Relaxed structures from a DFT study of these cases:
- an In vacancy with added H near the interface of amorphous HfO2 on amorphous In2O3
- an In vacancy near the interface of amorphous HfO2 on amorphous In2O3

They can include metastable forms and reference structures, such as a clean host or a free molecule. Learned potentials proposed many of the starting structures, and made any amorphous part.

A periodic cell (Hf40In51O158, charge -1), relaxed in r2SCAN:
249
Lattice="11 0 0 0 11 0 0 0 26.2338" pbc="T T T"
O 10.902 9.553 0.043
Hf 5.397 5.67 0.231
Hf 7.696 8.257 0.241
O 5.875 9.579 0.2
O 9.509 7.235 0.295
O 10.943 4.647 0.443
O 1.078 0.91 0.541
In 9.82 0.284 0.634
O 3.77 6.68 0.622
O 7.734 0.924 0.729
In 1.722 5.822 0.828
O 2.696 3.792 0.985
O 2.841 9.791 1.13
In 5.727 0.462 1.347
In 0.754 2.952 1.348
O 3.783 1.4 1.577
In 4.383 8.468 1.623
O 6.417 7.429 1.714
O 8.677 9.419 1.694
O 9.898 2.046 1.866
In 7.94 2.985 1.996
O 5.535 4.787 2.013
In 10.705 8.457 1.964
O 1.528 7.472 2.23
In 2.148 0.252 2.461
O 6.1 2.158 2.588
In 4.191 3.243 2.648
O 1.041 4.932 2.859
O 8.247 4.894 2.863
O 5.588 10.223 3.088
O 0.211 10.305 3.092
O 1.364 2.062 3.241
In 7.43 9.243 3.337
In 6.496 6.041 3.413
In 10.126 5.392 3.558
O 4.28 7.655 3.596
O 10.034 7.506 3.752
In 10.272 1.525 3.898
In 2.383 6.621 3.923
O 8.248 2.183 4.056
O 3.515 4.699 4.156
In 6.32 1.091 4.485
O 7.186 7.642 4.545
O 2.693 10.631 4.475
O 4.274 2.211 4.565
In 1.623 3.72 4.588
O 10.48 3.531 4.698
O 7.933 10.604 4.803
In 4.276 9.162 5.108
In 0.846 9.725 5.079
O 6.411 5.107 5.36
O 2.291 8.17 5.488
In 8.279 3.653 5.563
O 9.244 5.521 5.645
O 1.336 5.666 5.611
In 9.029 7.554 5.647
O 10.681 0.552 5.665
In 4.791 3.828 5.832
In 3.174 1.026 6.034
O 5.089 10.978 5.968
O 6.627 2.492 6.167
O 1.779 2.633 6.365
O 10.41 8.97 6.45
In 8.974 10.578 6.597
In 10.822 4.891 6.949
O 4.731 8.155 6.935
In 6.088 6.491 7.026
In 2.649 6.769 7.129
O 7.706 7.92 7.217
O 9.615 3.103 7.339
O 4.24 5.313 7.265
In 0.323 1.636 7.493
O 4.18 2.392 7.461
O 1.853 10.921 7.488
In 5.953 1.236 7.694
O 7.406 10.705 7.924
O 10.26 6.515 8.136
O 1.603 4.987 8.184
O 10.128 0.169 8.371
O 7.361 5.053 8.485
In 0.411 9.27 8.506
In 3.033 3.632 8.647
In 5.928 9.212 8.603
O 1.746 7.685 8.737
O 4.674 10.921 8.92
In 8.449 7.059 8.986
In 8.493 3.407 9.214
O 6.12 7.214 9.161
O 1.502 2.172 9.349
O 6.727 2.181 9.412
In 2.675 0.351 9.469
O 9.643 8.896 9.624
In 0.611 5.986 9.728
O 10.248 4.327 9.879
In 8.676 10.878 9.936
In 5.939 5.333 10.089
O 4.217 4.22 10.231
O 1.459 9.943 10.348
O 6.789 10.078 10.456
In 5.672 0.87 10.74
O 9.213 1.893 10.693
In 0.173 2.859 11.05
O 8.62 6.829 10.994
O 3.659 1.027 11.219
O 3.47 6.9 11.206
O 1.473 4.588 11.421
O 0.624 7.108 11.505
O 7.187 4.511 11.587
O 4.869 6.672 11.736
In 9.898 8.328 11.699
In 2.155 8.58 11.73
O 9.133 10.254 12.024
In 3.411 4.896 12.076
In 8.118 2.764 12.449
O 6.769 1.107 12.453
O 0.887 1.635 12.733
In 7.723 6.261 12.729
O 10.061 3.758 12.86
O 6.629 8.287 12.893
In 2.992 1.836 12.98
In 0.169 5.516 13.003
O 4.364 3.354 13.146
O 0.622 9.251 13.208
In 7.309 10.22 13.186
O 3.475 8.895 13.343
O 9.579 7.024 13.463
In 10.43 10.931 13.51
Hf 4.974 7.6 13.826
O 9.236 1.6 14.024
O 3.839 5.787 14.069
O 1.456 4.024 14.183
O 7.122 3.372 14.274
O 6.434 5.954 14.339
O 3.675 0.698 14.529
Hf 0.086 2.659 14.603
O 8.952 9.458 14.694
In 2.275 10.086 14.675
Hf 5.28 4.119 14.81
O 0.692 6.406 14.858
O 6.93 0.256 15.147
O 0.611 0.538 15.175
Hf 10.362 7.942 15.275
O 5.841 8.261 15.458
Hf 2.37 5.496 15.591
Hf 7.908 2.133 15.654
O 9.632 3.62 15.693
O 1.114 8.818 15.813
O 3.495 3.754 15.927
O 8.97 6.481 16.151
Hf 4.834 0.513 16.259
O 5.831 2.517 16.299
Hf 6.914 6.854 16.36
O 3.255 7.056 16.425
O 3.609 9.873 16.433
Hf 8.115 10.066 16.55
O 9.206 0.774 16.635
O 0.875 2.499 16.595
O 5.658 5.252 16.613
O 9.845 8.986 17.026
Hf 9.287 4.756 17.291
Hf 0.142 0.804 17.409
O 1.716 4.998 17.439
Hf 2.386 8.52 17.377
O 7.995 3.202 17.512
O 6.287 10.826 17.506
O 7.301 8.411 17.554
O 3.587 1.183 17.674
Hf 2.546 3.091 17.678
Hf 6.205 3.972 18.015
O 0.721 7.404 18.15
O 7.535 5.644 18.233
O 1.206 10.257 18.175
O 4.367 3.481 18.569
O 10.535 4.475 18.785
O 8.517 10.231 18.837
O 10.051 1.554 19.033
O 1.461 1.661 18.956
Hf 10.245 8.656 19.01
Hf 6.537 9.671 19.116
O 3.156 8.998 19.289
Hf 2.872 0.115 19.412
Hf 1.22 5.807 19.356
O 5.788 7.87 19.533
O 2.092 3.863 19.676
O 3.164 6.209 19.669
O 9.034 7.298 19.826
O 4.936 10.754 19.885
Hf 0.19 2.949 20.12
O 6.119 4.487 20.095
Hf 7.13 6.431 20.219
Hf 8.93 0.573 20.425
Hf 4.064 3.695 20.536
O 10.494 10.019 20.47
O 7.19 1.815 20.576
O 0.464 7.559 20.643
Hf 4.001 7.631 20.624
O 3.635 1.716 20.797
O 7.165 10.261 21.049
O 0.271 4.989 21.174
O 9.561 2.512 21.324
O 8.426 5.179 21.288
O 1.966 10.745 21.261
Hf 5.607 0.795 21.51
O 5.484 6.613 21.625
Hf 7.446 3.505 21.81
Hf 9.872 6.604 21.853
Hf 0.868 9.151 21.871
O 1.064 2.508 21.996
O 3.19 4.751 21.99
O 7.819 7.627 21.975
O 5.365 2.878 22.137
O 2.762 8.023 22.165
O 9.246 0.195 22.409
O 10.002 8.576 22.711
O 4.262 10.949 22.726
Hf 2.493 1.115 22.821
Hf 8.023 9.6 22.896
Hf 1.298 4.507 23.014
O 6.496 4.772 23.245
Hf 10.236 1.816 23.267
O 0.549 6.484 23.254
Hf 6.61 6.784 23.438
O 6.777 0.32 23.518
O 8.216 2.771 23.475
Hf 4.449 4.443 23.609
O 6.169 8.82 23.645
O 0.815 0.576 23.76
O 3 2.865 23.817
O 9.075 6.336 23.894
O 1.16 9.025 23.93
O 10.743 3.694 24.01
O 4.669 6.431 24.194
Hf 2.646 7.329 24.152
O 2.523 5.27 24.448
Hf 5.053 10.333 24.541
Hf 10.452 7.911 24.75
O 8.578 9.089 24.829
O 3.148 0.491 24.857
O 3.535 8.974 24.942
O 9.396 1.156 25.017
Hf 7.458 1.797 25.083
In 9.391 4.8 25.322
O 5.489 1.212 25.545
O 4.941 3.962 25.526
O 6.925 6.611 25.517
Hf 1.815 10.166 25.596
O 1.236 7.327 25.676
In 3.543 2.319 25.87
O 7.884 3.587 26.131

A periodic cell (Hf40In51O158, charge -1), relaxed in r2SCAN:
249
Lattice="11 0 0 0 11 0 0 0 26.2338" pbc="T T T"
Hf 7.7 8.116 0.249
O 9.528 7.137 0.255
O 5.771 9.401 0.31
O 10.978 4.559 0.427
Hf 5.741 5.393 0.36
In 1.856 5.625 0.495
O 3.998 6.316 0.477
O 1.008 0.87 0.564
In 9.789 0.226 0.67
O 7.704 0.822 0.719
O 2.703 3.646 0.997
O 2.727 9.748 1.061
In 4.087 8.217 1.267
In 5.728 0.282 1.442
In 0.723 2.901 1.434
O 3.794 1.276 1.636
O 6.648 7.015 1.599
O 8.676 9.337 1.669
In 10.828 8.291 1.848
O 9.832 1.982 1.96
O 1.701 7.254 1.958
In 7.891 2.967 2.103
O 5.688 4.529 2.16
In 2.103 0.193 2.441
O 6.159 1.948 2.656
In 4.261 3.046 2.728
O 1.057 4.786 2.892
O 8.33 4.863 2.892
O 0.278 10.117 3.01
O 1.319 1.97 3.297
O 4.367 7.494 3.266
O 5.717 10.206 3.332
In 7.594 9.275 3.399
In 6.567 5.983 3.467
In 10.184 5.324 3.618
In 2.457 6.429 3.712
O 10.16 7.447 3.694
In 10.204 1.523 4.004
O 8.22 2.267 4.203
O 3.578 4.503 4.169
O 7.266 7.628 4.523
O 2.78 10.623 4.467
In 1.638 3.627 4.644
In 6.444 1.021 4.668
O 4.466 2.016 4.69
In 4.335 9.059 4.741
O 10.498 3.49 4.855
O 8.124 10.64 4.871
In 0.915 9.648 4.981
O 2.36 8.069 5.124
O 6.487 5.042 5.434
O 1.386 5.636 5.526
In 9.124 7.609 5.596
O 10.761 0.503 5.681
O 9.282 5.579 5.688
In 8.341 3.666 5.779
In 4.889 3.694 5.873
In 3.338 0.862 6.148
O 5.199 10.652 6.177
O 6.74 2.408 6.392
O 1.986 2.577 6.394
O 10.607 8.916 6.418
O 4.706 7.889 6.492
In 9.012 10.439 6.758
In 2.768 6.759 6.862
In 10.885 5.104 6.985
In 6.055 6.362 7.141
O 7.991 8.522 7.1
O 4.255 5.172 7.239
In 0.398 1.691 7.422
O 9.804 3.288 7.521
O 4.289 2.259 7.552
O 1.999 10.922 7.566
In 5.831 9.418 7.825
O 1.661 5.033 8.108
In 6.133 1.557 8.236
O 10.261 0.207 8.321
O 1.814 7.776 8.348
O 7.49 10.912 8.34
O 10.187 6.503 8.378
In 3.046 3.625 8.547
O 7.48 5.324 8.476
In 0.537 9.353 8.457
O 6.182 7.666 8.81
In 8.351 7.399 8.996
O 4.848 10.972 9.229
O 1.511 2.189 9.29
In 8.963 3.842 9.44
In 2.708 0.419 9.542
O 7.076 2.754 9.555
O 9.761 9.036 9.633
In 0.994 6.24 9.665
In 8.92 0.035 9.976
O 4.287 3.93 10.12
In 6.204 4.665 10.087
O 10.721 4.582 10.334
O 1.607 9.853 10.348
O 2.981 6.638 10.644
O 9.512 1.926 10.686
In 0.454 2.768 11.12
O 8.125 7.416 11.058
In 5.167 0.366 11.324
O 7.996 4.442 11.344
O 3.34 1.191 11.412
O 0.585 7.136 11.504
In 2.471 8.388 11.543
O 5.701 5.859 11.708
In 9.873 8.297 11.693
In 3.768 5.149 11.849
O 5.062 9.315 11.827
O 1.903 4.128 11.936
O 8.962 10.228 11.981
O 6.927 0.905 12.097
In 8.242 2.661 12.382
In 7.566 6.144 12.593
In 0.159 5.405 12.718
O 0.832 1.463 12.826
O 10.221 3.6 12.977
In 2.824 2.376 13.141
O 4.493 3.558 13.178
O 5.625 9.045 13.173
O 9.507 6.821 13.345
O 0.134 9.085 13.333
In 7.346 10.275 13.409
In 10.386 10.975 13.36
O 2.975 8.781 13.499
O 9.092 1.488 13.99
O 7.102 3.349 14.1
O 3.983 6.006 14.18
O 3.543 0.893 14.51
O 1.558 3.743 14.463
O 6.805 5.964 14.537
O 0.781 6.319 14.569
In 2.091 10.303 14.638
Hf 0.006 2.583 14.682
Hf 5.395 4.323 14.765
Hf 4.379 8.011 14.764
O 8.724 9.282 14.789
Hf 10.434 7.853 14.943
O 6.809 0.37 15.155
O 0.428 0.494 15.21
Hf 2.381 5.428 15.487
Hf 7.838 2.231 15.629
O 9.549 3.617 15.665
O 6.126 8.38 15.668
O 1.075 8.759 15.724
O 3.587 3.844 15.977
O 3.717 9.7 16.007
Hf 4.799 0.588 16.132
O 9.239 6.521 16.247
O 5.829 2.599 16.263
O 3.263 7.152 16.32
Hf 7.153 6.852 16.379
O 9.05 0.909 16.61
Hf 8.066 10.131 16.57
O 0.754 2.425 16.705
O 5.675 5.412 16.666
O 10.06 9.666 17.125
Hf 9.324 4.725 17.301
O 1.659 5.049 17.346
Hf 0 0.668 17.438
Hf 2.207 8.532 17.358
O 6.112 10.627 17.425
O 7.937 3.249 17.515
O 3.582 1.154 17.584
Hf 2.486 3.096 17.629
O 7.84 8.386 17.701
O 1.519 10.393 17.909
Hf 6.139 4.018 17.971
O 0.605 7.483 18.126
O 7.6 5.647 18.22
O 4.331 3.401 18.568
O 10.536 4.445 18.805
Hf 9.924 8.61 18.842
O 8.314 10.44 18.866
O 1.453 1.635 19.012
O 10.019 1.532 19.077
Hf 6.464 9.692 19.133
O 3.183 9.029 19.168
Hf 1.147 5.807 19.341
O 5.8 7.831 19.342
Hf 2.873 0.147 19.372
O 2.062 3.883 19.621
O 3.091 6.241 19.552
O 8.991 7.193 19.911
O 4.917 10.784 19.906
Hf 0.183 2.908 20.131
O 6.076 4.468 20.062
Hf 7.102 6.39 20.188
O 10.435 9.908 20.264
Hf 8.867 0.603 20.46
Hf 4.039 3.662 20.525
Hf 3.973 7.645 20.48
O 7.153 1.802 20.637
O 0.439 7.43 20.611
O 3.606 1.706 20.836
O 7.089 10.232 21.111
O 0.239 4.907 21.182
O 1.893 10.73 21.216
O 8.381 5.128 21.287
O 9.532 2.489 21.369
O 5.44 6.651 21.47
Hf 5.576 0.782 21.563
Hf 0.805 9.087 21.724
Hf 9.855 6.523 21.829
Hf 7.407 3.493 21.859
O 1.039 2.46 22.003
O 3.147 4.718 21.978
O 7.758 7.587 22.014
O 2.739 8.07 22.009
O 5.33 2.862 22.165
O 9.278 0.118 22.408
O 9.976 8.514 22.633
Hf 2.447 1.069 22.813
O 4.225 10.904 22.752
Hf 8.008 9.546 22.903
Hf 1.28 4.439 23.004
O 6.415 4.799 23.2
O 0.66 6.471 23.158
Hf 10.194 1.79 23.306
Hf 6.401 6.823 23.355
O 8.169 2.78 23.542
O 6.75 0.33 23.574
Hf 4.399 4.398 23.625
O 6.115 8.846 23.654
O 0.79 0.593 23.841
O 2.963 2.818 23.813
O 1.124 9.038 23.809
O 9.247 6.255 23.895
O 4.478 6.456 23.881
O 10.726 3.661 24.016
Hf 2.571 7.309 23.973
O 2.463 5.214 24.512
Hf 4.998 10.299 24.57
Hf 10.443 7.861 24.677
O 8.56 8.996 24.804
O 3.123 0.451 24.862
O 3.472 8.9 24.938
O 9.35 1.166 25.064
Hf 7.396 1.76 25.133
In 9.386 4.759 25.361
O 6.88 6.569 25.36
O 4.993 3.851 25.493
Hf 1.719 10.149 25.51
O 5.457 1.094 25.641
O 1.24 7.322 25.587
In 3.549 2.238 25.894
O 7.755 3.662 26.218
O 10.856 9.498 26.231

A periodic cell (Hf40In51O158, charge -1), relaxed in r2SCAN:
249
Lattice="11 0 0 0 11 0 0 0 26.2338" pbc="T T T"
O 10.839 9.511 0.016
Hf 5.735 5.426 0.34
O 9.518 7.138 0.267
Hf 7.689 8.131 0.283
O 5.816 9.433 0.298
O 0.002 4.521 0.439
In 1.848 5.61 0.531
O 3.986 6.316 0.504
O 0.965 0.908 0.584
In 9.793 0.24 0.782
O 7.693 0.94 0.859
O 2.728 3.636 1.015
In 4.045 8.288 1.149
O 2.66 9.808 1.054
In 5.733 0.303 1.521
In 0.714 2.902 1.512
O 6.65 6.985 1.601
O 3.816 1.3 1.677
O 8.67 9.321 1.737
O 1.598 7.224 1.933
In 10.782 8.27 1.912
O 9.811 1.964 2.128
In 7.851 2.891 2.126
O 5.811 4.452 2.089
In 2.064 0.202 2.466
O 8.481 4.805 2.634
In 4.246 3.147 2.721
O 6.096 1.97 2.892
O 1.132 4.73 2.916
O 0.223 10.101 3.036
O 4.141 7.817 3.158
O 1.284 1.932 3.334
In 6.826 5.844 3.389
O 5.807 10.23 3.353
In 7.662 9.258 3.533
In 10.228 5.153 3.626
In 2.432 6.563 3.723
O 10.212 7.315 3.779
O 3.694 4.806 4.057
In 10.162 1.609 4.206
O 8.207 2.406 4.482
O 7.217 7.548 4.482
O 2.683 10.72 4.513
In 1.891 3.554 4.638
In 4.229 9.231 4.71
In 6.47 1.04 4.766
O 3.875 2.397 4.812
O 10.778 3.469 4.953
In 0.841 9.757 5.05
O 8.11 10.623 5.008
O 2.136 8.121 5.163
O 6.452 5.137 5.42
O 9.184 5.321 5.518
O 1.52 5.549 5.627
O 10.655 0.468 5.831
In 4.794 3.972 5.864
In 9.79 7.241 5.87
O 5.081 10.949 6.001
O 4.506 7.718 6.127
In 3.146 0.939 6.243
In 8.037 3.703 6.205
In 6.403 7.109 6.389
O 6.317 2.463 6.48
O 10.703 8.946 6.612
O 1.755 2.64 6.653
In 0.038 4.487 6.847
In 2.755 6.786 6.88
In 8.937 10.201 6.89
O 8.201 8.079 6.986
O 4.17 5.05 7.536
O 1.823 10.873 7.62
In 0.245 1.446 7.704
O 9.617 3.054 7.684
O 10.18 6.214 7.791
In 5.821 0.822 7.964
O 3.949 1.774 8.094
O 7.524 5.028 8.348
O 7.387 10.452 8.291
O 1.48 4.844 8.359
O 6.123 7.297 8.498
O 1.873 7.652 8.505
In 0.64 9.346 8.598
O 10.028 10.942 8.643
In 2.888 3.456 8.688
In 8.477 7.003 8.806
O 4.569 10.263 8.902
In 5.611 5.405 9.257
O 6.92 2.074 9.449
O 1.373 2.032 9.469
In 0.543 6.284 9.459
In 2.935 0.363 9.587
In 8.598 3.729 9.6
O 10.263 8.079 9.724
In 6.021 9.018 9.664
In 8.312 0.437 10.053
O 4.457 3.884 10.107
O 1.562 10.004 10.429
O 10.356 4.826 10.518
O 7.733 7.759 10.63
O 9.367 2.15 10.795
O 6.533 10.548 10.893
In 5.522 2.241 11.092
In 0.345 2.842 11.142
O 5.263 6.361 11.149
O 3.718 1.239 11.343
O 7.47 4.5 11.36
O 2.593 6.89 11.433
O 1.095 6.808 11.492
In 9.528 8.467 11.623
O 2.061 3.911 11.693
In 3.754 5.106 11.871
O 8.964 10.437 11.921
In 1.98 8.851 12.007
In 7.085 6.491 12.277
O 6.852 1.567 12.491
In 8.298 3.034 12.65
In 10.851 5.563 12.739
O 0.833 1.442 12.854
In 2.88 2.3 12.994
O 4.699 3.489 13.001
O 10.283 3.665 13.024
O 9.21 6.891 12.963
O 6.059 8.557 12.998
In 6.909 10.499 12.96
O 0.143 9.003 13.121
In 10.267 10.926 13.482
O 3.278 9.073 13.558
O 3.852 5.856 13.963
O 9.205 1.622 14.099
O 1.637 3.791 14.326
O 6.346 6.185 14.313
Hf 4.752 7.793 14.34
O 7.26 3.645 14.447
O 3.645 1.05 14.578
O 0.606 6.36 14.576
O 8.897 9.384 14.619
Hf 0.137 2.569 14.671
Hf 5.35 4.294 14.781
In 2.28 10.464 14.82
O 6.853 0.318 15.07
Hf 10.427 8.034 15.135
O 0.453 0.453 15.243
Hf 2.321 5.481 15.398
O 1.191 8.822 15.63
Hf 7.92 2.167 15.694
O 6.042 8.418 15.698
O 9.72 3.568 15.761
O 3.613 3.905 15.929
O 9.114 6.5 16.085
O 3.336 7.175 16.094
Hf 4.891 0.629 16.216
O 5.875 2.559 16.327
O 3.688 9.918 16.325
Hf 7.097 6.873 16.362
Hf 8.077 10.029 16.424
O 9.122 0.757 16.65
O 0.934 2.4 16.647
O 5.757 5.349 16.615
O 9.958 9.132 16.918
Hf 9.355 4.762 17.273
O 1.717 5.067 17.302
Hf 2.401 8.538 17.257
Hf 0.084 0.774 17.464
O 8.036 3.231 17.543
O 6.298 10.781 17.46
Hf 2.584 3.147 17.631
O 7.586 8.383 17.628
O 3.625 1.228 17.668
Hf 6.241 4.01 17.989
O 0.745 7.454 18.048
O 1.343 10.307 18.007
O 7.621 5.673 18.21
O 4.398 3.513 18.549
O 10.589 4.481 18.76
Hf 10.16 8.639 18.921
O 8.558 10.266 18.861
O 1.464 1.651 19.001
O 10.03 1.59 19.063
O 3.192 9.022 19.145
Hf 6.603 9.682 19.09
Hf 1.224 5.835 19.287
Hf 2.899 0.14 19.361
O 5.833 7.876 19.415
O 2.116 3.898 19.597
O 3.164 6.254 19.564
O 9.046 7.285 19.856
O 4.962 10.728 19.887
Hf 0.215 2.95 20.131
O 6.163 4.471 20.07
Hf 7.152 6.421 20.195
O 10.552 9.993 20.362
Hf 8.947 0.575 20.463
Hf 4.098 3.688 20.518
O 0.469 7.519 20.536
Hf 4.021 7.681 20.492
O 7.214 1.801 20.616
O 3.673 1.714 20.769
O 0.282 4.948 21.144
O 7.181 10.257 21.066
O 1.98 10.744 21.24
O 8.447 5.157 21.269
O 9.587 2.493 21.38
Hf 5.609 0.782 21.503
O 5.471 6.624 21.473
Hf 7.458 3.503 21.836
Hf 9.905 6.562 21.828
Hf 0.878 9.113 21.77
O 1.093 2.49 21.991
O 3.183 4.71 21.97
O 7.801 7.591 22.003
O 2.793 8.095 22.039
O 5.374 2.872 22.131
O 9.293 0.146 22.437
O 10.014 8.54 22.65
Hf 2.486 1.099 22.82
O 4.277 10.965 22.758
Hf 8.023 9.572 22.919
Hf 1.306 4.467 22.986
O 0.722 6.513 23.082
O 6.464 4.802 23.192
Hf 10.203 1.812 23.342
Hf 6.429 6.832 23.347
O 8.179 2.741 23.524
O 6.789 0.308 23.603
Hf 4.437 4.401 23.615
O 6.106 8.854 23.603
O 3.022 2.822 23.819
O 1.161 9.06 23.848
O 0.821 0.627 23.852
O 9.31 6.274 23.896
O 4.512 6.454 23.903
O 10.739 3.695 23.998
Hf 2.596 7.314 24.004
O 2.484 5.217 24.495
Hf 5.033 10.323 24.573
Hf 10.449 7.896 24.706
O 8.542 8.995 24.816
O 3.154 0.46 24.873
O 3.499 8.893 25.011
O 9.358 1.154 25.124
Hf 7.43 1.785 25.157
In 9.408 4.803 25.405
O 6.894 6.593 25.356
O 5.017 3.858 25.484
Hf 1.687 10.219 25.525
O 1.219 7.264 25.563
O 5.5 1.096 25.679
In 3.591 2.246 25.912
O 7.793 3.645 26.175

A periodic cell (Hf40In51O158, charge -1), relaxed in r2SCAN:
249
Lattice="11 0 0 0 11 0 0 0 26.2338" pbc="T T T"
O 10.91 9.483 0.031
O 9.539 7.113 0.211
Hf 7.723 8.183 0.198
O 5.919 9.494 0.173
Hf 5.519 5.55 0.314
O 0.045 4.598 0.448
In 9.875 0.245 0.603
O 1.102 0.822 0.572
O 3.887 6.564 0.616
O 7.768 0.86 0.73
In 1.826 5.766 0.683
O 2.755 3.718 0.997
O 2.876 9.678 1.124
In 5.757 0.355 1.357
In 0.813 2.921 1.443
O 3.81 1.3 1.588
In 4.436 8.365 1.634
O 6.498 7.27 1.68
O 8.709 9.286 1.672
O 9.936 1.989 1.864
In 7.962 2.9 2.046
In 10.747 8.34 1.954
O 5.603 4.624 2.065
O 1.557 7.311 2.172
In 2.171 0.145 2.464
O 6.13 2.014 2.615
In 4.199 3.108 2.703
O 1.095 4.794 2.932
O 8.309 4.811 2.885
O 5.556 9.986 3.015
O 0.247 10.173 3.105
O 1.422 1.956 3.288
In 7.448 9.096 3.298
In 6.532 5.911 3.443
In 10.186 5.245 3.639
O 4.335 7.45 3.567
O 10.062 7.351 3.725
In 10.297 1.382 3.873
In 2.397 6.442 3.885
O 8.27 2.073 4.082
O 3.544 4.534 4.208
In 6.383 0.999 4.534
O 7.222 7.519 4.543
O 2.741 10.532 4.474
O 4.37 2.059 4.614
O 10.471 3.363 4.669
In 1.604 3.619 4.718
O 7.949 10.482 4.733
In 4.313 9.029 5.028
In 0.904 9.625 5.119
O 6.52 4.925 5.364
O 2.327 8.041 5.376
In 9.074 7.39 5.608
O 10.691 0.426 5.653
In 8.412 3.498 5.657
O 1.341 5.545 5.72
In 4.88 3.667 5.858
O 9.4 5.377 5.858
O 5.129 10.82 5.964
In 3.232 0.896 6.077
O 6.731 2.325 6.266
O 1.863 2.518 6.444
O 10.409 8.832 6.417
In 8.977 10.436 6.538
O 4.763 7.961 6.839
In 6.154 6.29 7.017
In 2.746 6.685 7.041
O 4.305 5.147 7.239
O 7.777 7.684 7.199
O 9.68 2.912 7.38
In 10.847 4.851 7.386
O 1.868 10.841 7.447
In 0.344 1.471 7.489
O 4.298 2.255 7.542
In 6.001 1.019 7.736
O 7.365 10.41 7.822
O 1.793 4.998 8.306
O 10.093 10.96 8.345
O 10.501 6.678 8.41
O 7.499 4.888 8.467
In 5.845 8.979 8.53
O 1.946 7.832 8.575
In 0.21 8.988 8.563
In 3.164 3.541 8.682
O 4.586 10.711 8.912
In 8.512 6.906 8.982
O 6.106 6.997 9.091
O 1.574 2.094 9.323
In 8.554 3.214 9.302
In 2.565 0.155 9.47
O 7.044 1.597 9.513
O 10.367 4.253 9.614
O 9.429 8.764 9.764
In 8.517 10.766 9.84
In 1.23 6.211 9.872
In 6.163 5.181 10.145
O 4.308 4.315 10.284
O 6.714 9.73 10.372
O 1.214 9.899 10.427
In 5.536 0.387 10.772
O 9.481 1.648 10.806
In 0.276 2.913 10.909
O 8.256 6.621 11.093
O 2.96 6.974 11.149
O 3.589 0.979 11.185
O 7.569 3.962 11.196
O 1.562 4.568 11.463
O 0.26 7.111 11.466
O 6.912 6.499 11.756
In 9.51 8.232 11.851
In 1.836 8.56 11.905
In 3.51 5.246 12.055
O 8.831 10.229 12.089
In 8 2.278 12.279
O 6.48 0.914 12.5
O 0.925 1.777 12.665
In 3.111 2.054 12.865
O 9.944 3.955 12.873
In 10.475 0.137 13.029
In 0.259 5.559 12.951
O 4.369 3.666 13.14
In 8.126 5.241 13.087
O 5.637 8.884 13.337
O 0.075 9.147 13.267
In 7.165 10.143 13.423
O 9.478 6.872 13.522
O 2.955 9.068 13.526
O 9.213 1.63 13.913
O 7.125 3.435 14.025
O 4.027 6.071 14.145
O 1.439 4.095 14.235
O 3.6 1.02 14.566
Hf 0.056 2.717 14.569
O 6.861 5.872 14.67
O 0.839 6.598 14.673
Hf 4.453 8.152 14.671
Hf 5.344 4.349 14.85
In 2.139 10.463 14.799
O 8.621 9.222 14.859
O 0.422 0.608 14.986
Hf 10.4 8.071 15.113
O 6.899 0.432 15.203
Hf 2.376 5.567 15.545
Hf 7.909 2.28 15.579
O 9.61 3.719 15.613
O 1.123 8.905 15.761
O 3.528 3.899 15.917
O 5.987 8.321 15.963
O 3.784 9.812 16.051
Hf 4.874 0.629 16.168
O 5.868 2.687 16.204
O 9.307 6.606 16.339
O 3.251 7.213 16.336
O 0.853 2.463 16.541
Hf 7.132 6.873 16.45
O 9.128 0.975 16.563
Hf 8.098 10.204 16.578
O 5.626 5.413 16.733
O 10.096 9.654 17.021
Hf 9.376 4.792 17.301
Hf 0.055 0.766 17.384
O 7.992 3.292 17.449
O 1.655 5.085 17.358
Hf 2.254 8.585 17.389
O 6.179 10.717 17.465
O 3.658 1.226 17.603
Hf 2.525 3.155 17.632
O 7.88 8.438 17.755
O 1.564 10.488 17.868
Hf 6.203 4.045 18.004
O 7.627 5.664 18.24
O 0.64 7.554 18.16
O 4.359 3.489 18.542
O 10.573 4.478 18.809
Hf 9.909 8.657 18.811
O 8.397 10.485 18.823
O 1.49 1.724 18.927
O 10.089 1.562 19.037
Hf 6.529 9.707 19.132
O 3.179 9.076 19.207
Hf 2.918 0.195 19.374
Hf 1.18 5.869 19.385
O 5.837 7.857 19.378
O 2.105 3.939 19.628
O 3.124 6.302 19.572
O 9.065 7.199 19.898
O 4.954 10.774 19.911
Hf 0.235 2.956 20.133
O 6.109 4.501 20.079
Hf 7.144 6.429 20.224
O 10.467 9.913 20.251
Hf 8.925 0.635 20.434
Hf 4.07 3.695 20.521
Hf 4.022 7.687 20.52
O 7.193 1.823 20.591
O 0.52 7.44 20.684
O 3.644 1.738 20.786
O 7.167 10.252 21.066
O 0.282 4.941 21.196
O 1.918 10.775 21.195
O 9.578 2.515 21.328
O 8.421 5.149 21.288
O 5.483 6.682 21.534
Hf 5.623 0.796 21.556
Hf 0.852 9.122 21.75
Hf 7.442 3.505 21.833
Hf 9.892 6.551 21.849
O 1.088 2.504 21.995
O 3.193 4.747 21.982
O 7.813 7.612 21.98
O 5.364 2.871 22.146
O 2.79 8.07 22.058
O 9.323 0.146 22.37
O 10.022 8.547 22.644
O 4.252 10.936 22.723
Hf 2.473 1.08 22.829
Hf 8.052 9.578 22.88
Hf 1.311 4.468 23.043
O 6.468 4.788 23.2
Hf 10.235 1.817 23.28
O 0.624 6.468 23.255
Hf 6.541 6.8 23.4
O 6.784 0.322 23.501
O 8.201 2.748 23.484
Hf 4.443 4.415 23.619
O 6.185 8.829 23.627
O 0.809 0.613 23.791
O 2.999 2.833 23.823
O 1.175 9.045 23.833
O 9.163 6.302 23.874
O 10.739 3.688 24.023
O 4.61 6.441 24.034
Hf 2.652 7.32 24.03
O 2.525 5.246 24.497
Hf 5.059 10.305 24.538
Hf 10.496 7.887 24.69
O 8.615 9.041 24.798
O 3.148 0.435 24.872
O 3.556 8.928 24.883
O 9.386 1.123 25.004
Hf 7.466 1.791 25.115
In 9.434 4.848 25.407
O 4.986 3.918 25.512
O 6.912 6.562 25.452
O 5.508 1.159 25.567
O 1.32 7.394 25.633
Hf 1.842 10.06 25.604
In 3.563 2.254 25.883
O 7.908 3.581 26.169
